Relaxed structures from a DFT study of an O vacancy near the interface of SiO2 on Si3N4

They can include metastable forms and reference structures, such as a clean host or a free molecule. Learned potentials proposed many of the starting structures, and made any amorphous part.

A periodic cell (H11N81O74Si97, charge -2), relaxed in r2SCAN:
263
Lattice="11.3 0 0 0 11.3 0 0.0291 0.0511 25.4063" pbc="T T T"
O 6.324 10.156 0.119
Si 6.885 8.632 0.228
O 9.036 5.901 0.348
N 1.816 6.488 0.331
Si 3.231 9.745 0.288
O 10.507 10.6 0.323
N 10.735 7.877 0.415
Si 9.654 2.271 0.692
O 5.013 5.939 0.779
N 4.205 8.38 0.799
O 11.105 2.972 0.93
N 1.691 9.286 0.858
Si 1.168 2.031 1.053
Si 6.148 4.82 1.079
N 3.801 11.163 1.058
N 8.326 3.12 1.285
Si 3.5 3.843 1.306
Si 5.533 10.933 1.262
Si 10.034 6.625 1.404
N 6.296 1.06 1.593
O 2.584 2.546 1.64
N 5.112 3.53 1.703
N 9.285 0.888 1.831
N 6.652 7.979 1.815
Si 10.64 11.142 1.889
N 11.234 5.522 1.989
Si 1.554 6.15 1.957
Si 7.798 1.619 2.074
N 0.691 0.901 2.214
N 2.74 4.973 2.315
N 7.135 5.303 2.422
Si 5.054 8.433 2.367
Si 1.333 9.21 2.568
Si 5.542 2.176 2.709
Si 8.065 3.915 2.805
N 11.008 9.781 2.847
N 5.23 10.076 2.775
N 9.18 7.121 2.889
Si 3.778 11.042 2.866
Si 7.424 6.946 2.953
H 10.296 9.066 2.957
N 1.511 7.56 3.061
N 7.095 2.568 3.402
Si 11.013 4.632 3.45
H 3.656 6.913 3.488
N 2.407 10.208 3.489
N 4.331 1.285 3.598
N 0.913 3.441 3.724
N 9.523 3.864 3.726
N 4.444 7.51 3.686
Si 0.736 1.71 3.845
Si 2.419 4.259 3.84
H 9.753 1.865 4.153
N 10.508 1.29 4.488
Si 9.696 6.734 4.54
N 11.201 6.012 4.625
N 6.868 7.398 4.574
N 2.462 5.688 4.711
Si 1.386 6.938 4.725
N 2.006 1.16 4.883
N 3.482 3.544 4.965
Si 3.569 1.88 5.093
N 8.479 5.566 5.118
Si 1.937 10.734 5.104
H 7.474 2.441 5.235
Si 5.285 7.236 5.169
Si 9.078 4.027 5.465
N 0.387 10.439 5.697
N 9.312 7.798 5.841
Si 10.35 0.339 5.856
Si 7.831 6.867 5.927
N 8.149 2.692 5.961
Si 3.351 5.005 5.953
N 4.91 5.689 6.008
N 1.897 7.714 6.2
N 3.138 10.153 6.196
H 5.637 10.726 6.172
N 8.994 10.687 6.312
H 10.911 4.989 6.4
N 4.262 1.54 6.626
N 5.119 8.305 6.554
N 10.23 4.282 6.65
Si 3.402 8.546 6.803
Si 9.368 9.09 6.92
Si 4.413 11.123 6.867
N 2.311 5.165 7.345
N 10.804 0.847 7.396
Si 5.85 5.276 7.422
N 7.046 6.576 7.394
Si 0.435 10.652 7.421
Si 7.545 2.471 7.564
N 6.141 3.558 7.579
Si 1.864 6.79 7.734
N 7.769 9.164 7.78
Si 8.089 10.905 7.814
N 6.883 0.843 7.867
Si 6.381 8.161 7.879
N 10.83 9.28 7.95
Si 4.748 2.567 8.037
N 1.694 0.199 8.209
Si 10.317 3.747 8.246
N 0.648 3.12 8.251
N 3.214 7.677 8.303
N 8.979 2.692 8.542
Si 0.578 1.465 8.577
Si 2.009 4.034 8.61
N 4.358 10.774 8.557
N 3.342 3.088 8.84
N 4.957 5.542 8.835
N 0.614 6.952 8.915
Si 5.725 0.363 9.176
Si 0.311 8.612 9.316
N 8.931 11.192 9.283
Si 4.332 7.005 9.442
Si 2.739 10.927 9.442
N 10.246 4.862 9.546
N 5.646 8.143 9.475
N 5.251 1.9 9.599
H 5.269 4.939 9.588
Si 9.454 1.503 9.737
N 1.761 9.516 9.886
N 11.132 1.383 10.139
N 1.729 4.836 10.114
H 9.421 4.779 10.122
Si 0.265 5.739 10.168
N 6.469 10.658 10.306
Si 3.705 2.222 10.364
N 2.849 0.818 10.615
Si 8.037 11.211 10.742
N 10.901 8.711 10.868
Si 5.841 9.161 10.854
N 3.858 6.487 11.017
H 8.789 7.08 10.977
N 8.366 1.61 11.051
Si 2.927 4.993 11.312
Si 1.141 9.324 11.485
N 3.7 3.467 11.629
Si 9.961 7.566 11.722
Si 0.617 1.251 11.778
N 11.147 6.262 11.79
N 4.424 9.169 11.903
O 6.989 8.745 11.958
Si 3.714 7.638 12.294
N 0.839 10.741 12.317
N 8.589 10.802 12.33
N 2.004 8.035 12.404
Si 8.889 1.234 12.642
O 2.189 5.402 12.723
N 10.475 1.7 12.832
Si 1.125 6.624 12.892
O 5.531 4.664 12.987
Si 7.331 9.95 13.039
N 5.969 11.05 13.081
Si 4.384 3.492 13.239
N 9.559 8.156 13.289
Si 4.489 10.231 13.322
H 10.099 8.997 13.483
O 3.164 11.099 13.602
O 5.184 2.184 13.699
N 4.601 7.017 13.74
O 7.804 1.693 13.787
Si 1.57 10.791 13.834
Si 5.943 5.918 13.915
O 7.401 6.704 13.884
Si 6.315 1.121 14.042
Si 0.274 2.043 14.106
O 3.334 3.707 14.499
O 0.758 6.852 14.475
Si 8.355 7.913 14.484
O 0.794 0.567 14.728
O 1.392 9.427 14.7
N 7.481 9.396 14.67
N 4.751 9.497 14.905
Si 4.421 7.874 15.226
O 10.443 2.458 15.3
Si 1.991 3.156 15.296
O 6.132 5.147 15.348
Si 1.435 8.004 15.42
O 6.239 0.466 15.546
Si 6.183 10.119 15.644
O 2.949 7.582 15.801
O 9.067 7.717 15.931
O 2.415 1.847 16.279
O 1.361 4.288 16.395
O 5.512 7.374 16.353
Si 6.243 5.968 16.727
Si 10.273 2.044 16.82
O 10.375 5.712 16.849
O 0.751 8.18 16.881
O 8.755 1.561 17.093
Si 9.223 6.768 17.223
O 0.044 0.947 17.328
O 6.096 9.865 17.265
Si 1.652 0.861 17.35
Si 0.131 4.622 17.416
O 7.725 6.133 17.372
O 1.94 10.531 17.463
O 10.541 3.327 17.775
O 5.407 5.109 17.774
Si 1.19 9.213 18.063
O 4.658 2.754 18.375
Si 7.966 1.757 18.472
O 6.843 0.648 18.641
O 7.247 3.213 18.56
O 9.617 7.498 18.643
Si 5.816 10.733 18.603
Si 5.775 3.872 18.725
O 11.083 9.676 18.736
O 4.369 0.128 18.776
O 2.228 1.498 18.75
O 0.611 5.173 18.865
Si 3.791 1.604 19.118
O 2.081 8.372 19.173
Si 9.959 8.825 19.524
O 9.025 1.464 19.66
O 8.553 9.581 19.765
O 6.021 9.832 19.95
O 5.738 4.576 20.184
O 3.851 6.555 20.197
Si 0.74 4.982 20.457
Si 2.512 7.459 20.455
O 3.904 2.088 20.665
O 1.828 3.803 20.691
Si 7.367 9.842 20.848
O 1.333 6.43 20.944
O 10.58 8.722 21.044
Si 4.843 5.591 21.068
Si 8.967 0.983 21.195
O 10.655 4.552 21.258
Si 3.118 3.234 21.482
O 7.666 11.323 21.492
O 10.241 0.057 21.574
O 2.896 8.45 21.698
O 8.969 2.405 21.985
O 3.972 4.538 21.953
O 5.806 6.508 21.971
O 7.277 8.705 22.004
Si 10.836 9.95 22.104
O 1.12 10.251 22.329
Si 10.042 3.55 22.418
O 2.649 2.464 22.801
Si 6.817 7.395 22.863
Si 2.195 9.203 22.935
O 11.28 2.683 22.972
O 8.109 6.493 23.269
O 10.145 9.479 23.486
Si 1.396 2.939 23.669
O 9.328 4.321 23.661
O 1.442 4.621 23.75
O 1.283 8.148 23.774
O 3.685 6.554 23.987
O 3.226 9.831 24.037
Si 8.351 5.365 24.424
N 6.12 7.791 24.378
Si 2.546 5.511 24.563
H 9.56 1.831 24.728
O 1.49 1.876 24.892
O 6.936 4.78 25.009
Si 4.711 7.177 25.121
Si 9.976 9.28 25.077
O 3.374 4.249 25.16
O 8.456 8.884 25.326
Si 1.091 8.004 25.37

A periodic cell (H11N81O74Si97, charge -1, net moment 1 μB), relaxed in r2SCAN:
263
Lattice="11.3 0 0 0 11.3 0 0.0291 0.0511 25.4063" pbc="T T T"
O 6.316 10.152 0.12
Si 6.879 8.629 0.229
N 1.808 6.482 0.33
Si 3.224 9.741 0.288
O 10.507 10.597 0.318
O 9.025 5.899 0.353
N 10.729 7.874 0.417
Si 9.649 2.268 0.687
O 5.005 5.934 0.781
N 4.198 8.377 0.801
O 11.1 2.967 0.933
N 1.685 9.281 0.858
Si 1.165 2.028 1.053
Si 6.14 4.815 1.077
N 3.792 11.159 1.062
N 8.32 3.115 1.283
Si 3.494 3.84 1.309
Si 5.526 10.929 1.263
Si 10.027 6.623 1.402
N 6.287 1.056 1.598
O 2.576 2.545 1.65
N 5.105 3.526 1.709
N 9.279 0.884 1.825
N 6.643 7.976 1.817
Si 10.635 11.138 1.882
N 11.226 5.52 1.991
Si 1.547 6.146 1.955
Si 7.792 1.613 2.071
N 0.688 0.896 2.213
N 2.735 4.972 2.321
N 7.127 5.299 2.423
Si 5.046 8.431 2.366
Si 1.324 9.206 2.564
Si 5.536 2.172 2.712
Si 8.057 3.91 2.799
N 10.999 9.778 2.845
N 5.223 10.073 2.779
Si 7.415 6.942 2.949
N 9.171 7.119 2.89
H 10.288 9.061 2.943
Si 3.772 11.037 2.867
N 1.503 7.557 3.061
N 7.091 2.563 3.404
Si 11.004 4.629 3.449
H 3.645 6.911 3.484
N 2.401 10.202 3.492
N 4.324 1.282 3.608
N 0.904 3.44 3.731
N 9.514 3.861 3.726
N 4.432 7.507 3.688
Si 0.729 1.708 3.836
Si 2.41 4.257 3.843
H 9.743 1.869 4.12
N 10.493 1.292 4.467
Si 9.685 6.734 4.535
N 11.191 6.012 4.629
N 6.857 7.396 4.575
N 2.451 5.687 4.717
Si 1.375 6.936 4.72
N 1.991 1.156 4.89
N 3.468 3.54 4.977
Si 3.557 1.876 5.096
N 8.469 5.565 5.117
Si 1.926 10.729 5.095
H 7.452 2.45 5.23
Si 5.276 7.23 5.164
Si 9.063 4.027 5.456
N 0.366 10.425 5.675
Si 10.325 0.33 5.818
N 9.297 7.796 5.841
Si 7.819 6.861 5.925
N 8.122 2.702 5.964
Si 3.342 5.005 5.953
N 4.903 5.682 6.015
N 1.886 7.718 6.201
N 3.127 10.153 6.202
H 5.624 10.707 6.286
N 8.968 10.691 6.301
H 10.898 4.992 6.374
N 4.24 1.54 6.647
N 10.218 4.29 6.642
N 5.108 8.296 6.558
Si 3.393 8.542 6.795
Si 9.341 9.091 6.908
Si 4.372 11.129 6.908
N 10.786 0.853 7.353
N 2.305 5.182 7.351
Si 5.837 5.281 7.431
N 7.04 6.573 7.399
Si 0.408 10.646 7.39
Si 7.532 2.483 7.566
N 6.125 3.557 7.621
Si 1.855 6.805 7.734
N 7.751 9.17 7.779
Si 8.064 10.909 7.802
N 6.864 0.861 7.901
Si 6.371 8.157 7.874
N 10.804 9.289 7.948
Si 4.73 2.563 8.053
N 1.683 0.198 8.152
N 0.64 3.142 8.242
Si 10.306 3.77 8.235
N 3.202 7.693 8.312
Si 0.582 1.48 8.485
N 8.981 2.701 8.53
Si 1.997 4.059 8.607
N 4.31 10.807 8.62
N 3.323 3.104 8.841
N 4.944 5.555 8.846
N 0.606 6.963 8.925
Si 5.716 0.369 9.205
Si 0.283 8.62 9.309
N 8.931 11.195 9.259
Si 4.326 7.024 9.444
Si 2.681 10.946 9.419
N 5.645 8.159 9.479
N 5.179 1.878 9.646
N 10.247 4.864 9.555
H 5.284 4.973 9.603
Si 9.474 1.495 9.686
N 1.74 9.535 9.87
N 11.161 1.34 10.061
N 1.728 4.843 10.126
H 9.419 4.782 10.127
Si 0.263 5.748 10.175
N 6.492 10.673 10.317
Si 3.638 2.262 10.364
N 2.616 0.913 10.603
Si 8.072 11.222 10.736
N 10.909 8.719 10.884
Si 5.869 9.169 10.859
N 8.45 1.617 11.045
N 3.865 6.505 11.028
H 8.797 7.085 10.993
Si 2.932 5.015 11.32
Si 1.167 9.291 11.471
Si 0.759 1.101 11.558
N 3.677 3.467 11.647
Si 9.968 7.567 11.739
N 11.157 6.267 11.803
N 4.453 9.195 11.915
O 7.028 8.765 11.957
Si 3.738 7.66 12.305
N 0.936 10.742 12.287
N 8.669 10.804 12.312
N 2.019 8.037 12.396
Si 9.036 1.234 12.604
O 2.2 5.404 12.739
N 10.675 1.702 12.75
Si 1.139 6.627 12.9
O 5.505 4.709 12.975
Si 7.399 9.967 13.036
N 6.038 11.078 13.071
Si 4.414 3.493 13.237
N 9.578 8.148 13.31
Si 4.557 10.26 13.333
H 10.138 8.97 13.526
O 3.218 11.134 13.592
O 5.3 2.232 13.676
O 7.94 1.687 13.754
N 4.609 7.054 13.753
Si 1.636 10.774 13.826
Si 5.942 5.944 13.922
O 7.401 6.723 13.892
Si 6.428 1.154 14.017
Si 0.206 1.998 14.203
O 3.331 3.64 14.483
O 0.798 6.86 14.485
Si 8.367 7.919 14.502
O 0.818 0.54 14.691
O 1.448 9.419 14.68
N 7.527 9.422 14.671
N 4.802 9.538 14.914
Si 4.458 7.915 15.244
O 10.341 2.352 15.303
Si 1.995 3.12 15.297
O 6.121 5.156 15.343
Si 1.471 8.007 15.435
O 6.328 0.508 15.525
Si 6.241 10.163 15.65
O 2.989 7.619 15.83
O 9.069 7.718 15.948
O 2.392 1.814 16.267
O 1.329 4.249 16.353
O 5.556 7.396 16.352
Si 6.252 5.969 16.729
O 10.387 5.711 16.843
Si 10.229 1.999 16.859
O 0.757 8.19 16.873
O 8.723 1.516 17.135
Si 9.23 6.76 17.235
O 0.041 0.931 17.323
O 6.134 9.914 17.265
Si 1.65 0.848 17.378
Si 0.122 4.605 17.408
O 7.738 6.11 17.367
O 1.937 10.524 17.476
O 10.512 3.317 17.741
O 5.399 5.118 17.767
Si 1.184 9.205 18.078
O 4.65 2.759 18.369
Si 7.941 1.765 18.515
O 7.241 3.23 18.552
Si 5.809 10.742 18.622
O 6.805 0.679 18.71
Si 5.764 3.881 18.725
O 9.623 7.484 18.653
O 11.071 9.668 18.732
O 4.351 0.124 18.764
O 2.227 1.513 18.753
O 0.622 5.123 18.853
Si 3.794 1.607 19.124
O 2.074 8.36 19.174
Si 9.951 8.818 19.534
O 9.017 1.483 19.685
O 8.542 9.571 19.762
O 6.011 9.824 19.953
O 5.728 4.579 20.182
O 3.84 6.544 20.2
Si 0.739 4.959 20.457
Si 2.501 7.447 20.461
O 3.913 2.085 20.668
O 1.836 3.791 20.693
O 1.316 6.417 20.927
Si 7.36 9.834 20.853
O 10.577 8.72 21.046
Si 4.836 5.589 21.076
Si 8.959 0.979 21.217
O 10.651 4.53 21.248
Si 3.124 3.226 21.492
O 7.66 11.314 21.497
O 10.236 0.052 21.574
O 2.882 8.44 21.7
O 8.959 2.397 22.012
O 3.974 4.53 21.962
O 5.799 6.508 21.973
O 7.274 8.697 22.006
Si 10.832 9.947 22.11
O 1.115 10.249 22.331
Si 10.04 3.543 22.427
O 2.651 2.451 22.805
Si 6.813 7.389 22.867
Si 2.188 9.198 22.938
O 11.281 2.674 22.972
O 8.103 6.486 23.27
O 10.136 9.473 23.486
Si 1.397 2.932 23.669
O 9.335 4.324 23.668
O 1.442 4.614 23.743
O 1.274 8.144 23.773
O 3.679 6.55 23.987
O 3.221 9.825 24.037
Si 8.347 5.361 24.426
N 6.115 7.786 24.381
Si 2.541 5.506 24.563
H 9.557 1.829 24.723
O 1.49 1.872 24.895
O 6.93 4.774 25.009
Si 4.704 7.173 25.122
Si 9.969 9.277 25.077
O 3.366 4.244 25.165
O 8.451 8.883 25.333
Si 1.084 7.999 25.369

A periodic cell (H11N81O74Si97), relaxed in r2SCAN:
263
Lattice="11.3 0 0 0 11.3 0 0.0291 0.0511 25.4063" pbc="T T T"
O 6.304 10.152 0.126
Si 6.87 8.63 0.23
N 1.797 6.478 0.333
Si 3.213 9.739 0.293
O 10.503 10.595 0.317
O 9.017 5.89 0.354
N 10.718 7.873 0.418
Si 9.636 2.263 0.682
O 4.995 5.932 0.781
N 4.187 8.374 0.803
O 11.087 2.96 0.936
N 1.674 9.276 0.865
Si 1.155 2.026 1.051
Si 6.13 4.812 1.072
N 3.778 11.156 1.074
N 8.305 3.108 1.282
Si 3.483 3.838 1.314
Si 5.512 10.924 1.27
Si 10.015 6.621 1.399
N 6.271 1.051 1.608
O 2.561 2.546 1.661
N 5.093 3.524 1.714
N 9.267 0.878 1.823
N 6.631 7.974 1.819
Si 10.624 11.134 1.879
N 11.213 5.517 1.996
Si 1.535 6.141 1.956
Si 7.779 1.606 2.07
N 0.68 0.892 2.213
N 2.725 4.972 2.329
N 7.115 5.295 2.422
Si 5.033 8.426 2.364
Si 1.309 9.201 2.566
Si 5.524 2.17 2.716
Si 8.042 3.905 2.794
N 10.986 9.777 2.85
N 5.209 10.066 2.788
Si 7.401 6.938 2.944
N 9.157 7.117 2.89
H 10.274 9.058 2.935
Si 3.76 11.03 2.873
N 1.487 7.552 3.067
N 7.08 2.559 3.407
Si 10.989 4.625 3.448
H 3.631 6.899 3.472
N 2.388 10.192 3.504
N 4.311 1.277 3.622
N 0.888 3.435 3.739
N 9.498 3.857 3.728
N 4.412 7.499 3.686
Si 0.715 1.704 3.828
Si 2.394 4.252 3.845
H 9.727 1.861 4.089
N 10.473 1.289 4.452
Si 9.667 6.732 4.531
N 11.171 6.008 4.637
N 6.837 7.391 4.577
N 2.429 5.679 4.728
Si 1.354 6.93 4.719
N 1.967 1.15 4.902
N 3.447 3.533 4.989
Si 3.535 1.869 5.1
N 8.451 5.563 5.116
Si 1.904 10.722 5.094
H 7.424 2.459 5.211
Si 5.255 7.222 5.157
Si 9.04 4.024 5.449
N 0.339 10.415 5.673
Si 10.294 0.319 5.788
N 9.276 7.793 5.845
Si 7.797 6.855 5.922
N 8.08 2.711 5.961
Si 3.323 4.998 5.956
N 4.882 5.677 6.021
N 1.867 7.711 6.209
N 3.092 10.152 6.231
N 8.932 10.695 6.291
H 10.873 4.992 6.356
H 5.578 10.682 6.41
N 10.193 4.295 6.641
N 5.082 8.286 6.559
N 4.198 1.538 6.674
Si 3.37 8.533 6.795
Si 9.305 9.093 6.9
Si 4.307 11.135 6.963
N 10.755 0.86 7.32
N 2.292 5.181 7.367
Si 5.808 5.282 7.435
N 7.02 6.566 7.402
Si 0.376 10.647 7.38
Si 7.488 2.494 7.555
N 6.082 3.554 7.646
Si 1.84 6.805 7.739
N 7.719 9.173 7.772
Si 8.011 10.91 7.78
N 6.819 0.876 7.925
Si 6.348 8.149 7.865
N 10.77 9.299 7.956
Si 4.692 2.557 8.074
N 1.652 0.211 8.153
Si 10.268 3.8 8.235
N 0.601 3.163 8.265
N 3.18 7.7 8.326
Si 0.552 1.499 8.42
N 8.944 2.723 8.516
Si 1.97 4.071 8.619
N 4.242 10.846 8.696
N 3.275 3.088 8.861
N 4.919 5.556 8.856
N 0.592 6.962 8.939
Si 5.687 0.382 9.242
N 8.896 11.202 9.229
Si 0.245 8.614 9.305
Si 4.311 7.031 9.449
Si 2.617 10.963 9.438
N 5.634 8.165 9.479
Si 9.436 1.497 9.624
N 10.229 4.867 9.577
H 5.291 4.995 9.615
N 5.116 1.873 9.699
N 1.705 9.549 9.874
N 11.121 1.295 9.994
H 9.38 4.835 10.122
N 1.716 4.84 10.152
Si 0.252 5.748 10.195
N 6.496 10.682 10.326
Si 3.58 2.297 10.394
N 2.445 0.989 10.675
Si 8.084 11.225 10.728
N 10.9 8.696 10.895
Si 5.892 9.165 10.857
N 8.503 1.623 11.041
N 3.866 6.507 11.041
H 8.792 7.055 11.034
Si 2.93 5.028 11.341
Si 0.689 0.897 11.401
Si 1.17 9.227 11.47
N 3.661 3.47 11.683
N 11.163 6.258 11.831
Si 9.966 7.547 11.766
O 7.075 8.779 11.941
N 4.486 9.196 11.922
Si 3.765 7.662 12.319
N 0.951 10.691 12.284
N 8.745 10.8 12.286
N 2.034 8.019 12.398
Si 9.154 1.223 12.56
N 10.887 1.694 12.659
O 2.206 5.393 12.768
Si 1.149 6.616 12.925
O 5.525 4.741 12.956
Si 7.465 9.968 13.028
N 6.107 11.091 13.056
Si 4.476 3.502 13.242
N 9.599 8.145 13.331
Si 4.622 10.27 13.327
O 3.26 11.137 13.535
O 5.419 2.264 13.636
H 10.187 8.941 13.561
O 8.074 1.669 13.727
N 4.63 7.071 13.763
Si 1.697 10.74 13.815
Si 5.964 5.961 13.927
O 7.42 6.741 13.902
Si 6.532 1.17 13.99
Si 0.283 1.988 14.217
O 3.399 3.611 14.497
O 0.832 6.864 14.509
Si 8.39 7.926 14.526
O 0.899 0.534 14.655
O 1.513 9.406 14.678
N 7.572 9.442 14.667
N 4.848 9.564 14.909
O 10.352 2.288 15.234
Si 2.063 3.122 15.324
O 6.136 5.156 15.336
Si 4.502 7.939 15.256
O 6.406 0.537 15.498
Si 1.517 8.002 15.462
Si 6.29 10.195 15.647
O 3.039 7.633 15.854
O 9.09 7.737 15.969
O 2.423 1.807 16.276
O 1.373 4.259 16.336
O 5.616 7.409 16.339
Si 6.287 5.968 16.727
Si 10.24 1.99 16.818
O 10.438 5.737 16.825
O 0.785 8.201 16.88
O 8.734 1.529 17.11
Si 9.264 6.761 17.243
O 0.063 0.935 17.282
O 7.78 6.087 17.348
O 6.158 9.943 17.253
Si 1.67 0.849 17.396
Si 0.155 4.616 17.391
O 1.951 10.529 17.488
O 10.528 3.327 17.656
O 5.422 5.131 17.763
Si 1.197 9.21 18.098
O 4.657 2.777 18.369
Si 7.96 1.778 18.503
O 7.256 3.241 18.54
Si 5.824 10.76 18.619
O 4.364 0.143 18.749
O 6.821 0.696 18.695
Si 5.779 3.893 18.726
O 9.65 7.473 18.663
O 11.076 9.67 18.732
O 2.236 1.528 18.761
O 0.64 5.094 18.848
Si 3.809 1.622 19.131
O 2.086 8.365 19.184
Si 9.962 8.816 19.542
O 9.043 1.486 19.663
O 8.546 9.557 19.757
O 6.02 9.834 19.941
O 5.742 4.587 20.181
O 3.843 6.541 20.203
Si 0.749 4.951 20.458
Si 2.509 7.445 20.471
O 3.93 2.088 20.674
O 1.851 3.79 20.697
Si 7.366 9.835 20.849
O 1.316 6.415 20.916
Si 4.844 5.59 21.081
O 10.588 8.721 21.05
Si 8.971 0.984 21.2
O 10.658 4.526 21.239
Si 3.136 3.226 21.502
O 7.67 11.322 21.474
O 10.244 0.054 21.563
O 2.883 8.436 21.71
O 8.962 2.401 21.992
O 3.99 4.528 21.968
O 5.802 6.516 21.973
O 7.271 8.707 22.007
Si 10.835 9.952 22.113
O 1.118 10.252 22.336
Si 10.041 3.544 22.421
O 2.653 2.449 22.809
Si 6.812 7.397 22.869
Si 2.186 9.199 22.944
O 11.279 2.674 22.97
O 8.101 6.494 23.274
O 10.128 9.479 23.484
Si 1.395 2.931 23.667
O 9.327 4.324 23.658
O 1.44 4.614 23.736
O 1.267 8.145 23.777
O 3.671 6.548 23.989
O 3.215 9.826 24.045
Si 8.339 5.36 24.421
N 6.107 7.789 24.382
Si 2.532 5.504 24.563
H 9.545 1.827 24.718
O 1.485 1.874 24.896
O 6.923 4.773 25.007
Si 4.697 7.172 25.121
Si 9.96 9.276 25.074
O 3.353 4.242 25.171
O 8.442 8.886 25.337
Si 1.073 7.996 25.371
